Relaxed surfaces of NdSr3O4 (Pm-3m)

Miller indices refer to the conventional cell with roughly a = 5.1 Å. A slab's termination, or an adsorbate's site, needn't be the most stable one. Unless it was free, the lattice is the bulk crystal's, which may come from another functional.

A (100) slab (3 Nd, 12 O and 9 Sr atoms), relaxed in r2SCAN with the first 8 atoms held:
24
Lattice="5.1078 0 0 0 5.1078 0 0 0 28.2894" pbc="T T F"
O 0 0 12.868
Sr 2.554 0 12.868
Sr 0 2.554 12.868
O 2.554 2.554 12.868
Nd 0 0 15.422
O 2.554 0 15.422
O 0 2.554 15.422
Sr 2.554 2.554 15.422
Sr 2.554 0 7.612
Sr 0 2.554 7.612
O 2.554 2.554 7.829
O 0 0 8.012
Nd 0 0 10.303
O 2.554 0 10.262
O 0 2.554 10.262
Sr 2.554 2.554 10.271
Sr 2.554 0 17.977
Sr 0 2.554 17.977
O 2.554 2.554 18.043
O 0 0 18.139
Nd 0 0 20.473
O 2.554 0 20.463
O 0 2.554 20.463
Sr 2.554 2.554 20.652

A (310) slab (7 Nd, 28 O and 21 Sr atoms), relaxed in r2SCAN with the first 20 atoms held:
56
Lattice="5.1078 0 0 0 16.1522 0 0 0 26.8265" pbc="T T F"
Sr 0 4.846 11.798
O 2.554 4.846 11.798
Nd 0 12.922 11.798
O 2.554 12.922 11.798
O 0 2.423 12.606
Sr 2.554 2.423 12.606
O 0 10.499 12.606
Sr 2.554 10.499 12.606
Sr 0 0 13.413
O 2.554 0 13.413
Nd 0 8.076 13.413
O 2.554 8.076 13.413
O 0 5.653 14.221
Sr 2.554 5.653 14.221
O 0 13.729 14.221
Sr 2.554 13.729 14.221
Nd 0 3.23 15.028
O 2.554 3.23 15.028
Sr 0 11.307 15.028
O 2.554 11.307 15.028
Sr 2.554 0.526 7.596
O 0 0.536 8.082
Sr 0 14.322 8.395
Nd 0 6.185 8.502
O 2.554 14.477 8.611
O 2.554 6.193 8.667
Sr 2.554 12.017 9.224
Sr 2.554 3.941 9.32
O 0 4.108 9.454
O 0 12.168 9.65
Sr 0 9.737 10.003
Nd 0 1.525 10.053
O 2.554 1.538 10.056
O 2.554 9.793 10.301
O 0 7.18 10.605
Sr 2.554 7.334 10.782
O 0 15.295 11
Sr 2.554 15.303 10.953
O 0 8.787 15.497
O 0 0.799 15.895
Sr 2.554 8.97 15.931
Sr 2.554 0.81 16.033
O 2.554 14.479 16.513
Nd 0 14.512 16.583
Sr 0 6.553 16.837
O 2.554 6.621 16.884
O 0 3.982 17.156
O 0 12.237 17.353
Sr 2.554 4.123 17.578
Sr 2.554 12.345 17.661
O 2.554 1.892 18.145
O 2.554 9.962 18.309
Sr 0 1.797 18.491
Nd 0 10.19 18.708
O 0 8.017 18.791
Sr 2.554 7.676 19.237

A (210) slab (5 Nd, 20 O and 15 Sr atoms), relaxed in r2SCAN with the first 12 atoms held:
40
Lattice="5.1078 0 0 0 11.4213 0 0 0 26.9413" pbc="T T F"
Sr 0 1.142 12.329
O 2.554 1.142 12.329
O 0 6.853 12.329
Sr 2.554 6.853 12.329
Nd 0 4.569 13.471
O 2.554 4.569 13.471
O 0 10.279 13.471
Sr 2.554 10.279 13.471
O 0 2.284 14.613
Sr 2.554 2.284 14.613
Sr 0 7.995 14.613
O 2.554 7.995 14.613
Sr 0 9.76 7.359
O 2.554 9.706 7.822
Nd 0 1.838 8.443
Sr 2.554 7.54 8.63
O 2.554 1.965 8.865
O 0 7.945 9.163
Sr 2.554 11.166 9.73
O 0 11.39 9.94
Sr 0 5.534 9.971
O 2.554 5.7 10.223
Sr 2.554 3.318 10.93
Nd 0 9.061 11.103
O 2.554 9.115 11.26
O 0 3.483 11.447
O 0 5.663 15.563
Sr 2.554 5.758 15.837
Nd 0 0.069 15.889
O 2.554 0.057 15.874
O 0 9.146 16.757
Sr 2.554 9.191 16.9
Sr 0 3.628 17.117
O 2.554 3.558 17.244
O 0 1.275 17.708
O 2.554 7.04 18.028
Sr 2.554 1.281 18.26
Nd 0 7.384 18.421
O 0 5.269 18.946
Sr 2.554 5.006 19.37

A (110) slab (3 Nd, 12 O and 9 Sr atoms), relaxed in r2SCAN:
24
Lattice="5.1078 0 0 0 7.2235 0 0 0 26.3552" pbc="T T F"
Sr 2.554 5.426 7.775
O 0 5.3 8.079
Sr 0 0.068 9.399
Nd 0 3.757 9.61
O 2.554 3.782 9.644
O 2.554 7.037 9.6
Sr 2.554 1.781 11.231
O 0 1.737 11.381
O 0 5.404 11.408
Sr 2.554 5.446 11.431
Nd 0 0.033 13.178
O 2.554 0.072 13.178
O 2.554 3.542 13.178
Sr 0 3.559 13.178
O 0 5.404 14.947
Sr 2.554 5.446 14.925
O 0 1.737 14.974
Sr 2.554 1.781 15.124
Nd 0 3.757 16.745
O 2.554 3.782 16.711
O 2.554 7.037 16.756
Sr 0 0.068 16.956
O 0 5.3 18.277
Sr 2.554 5.426 18.58
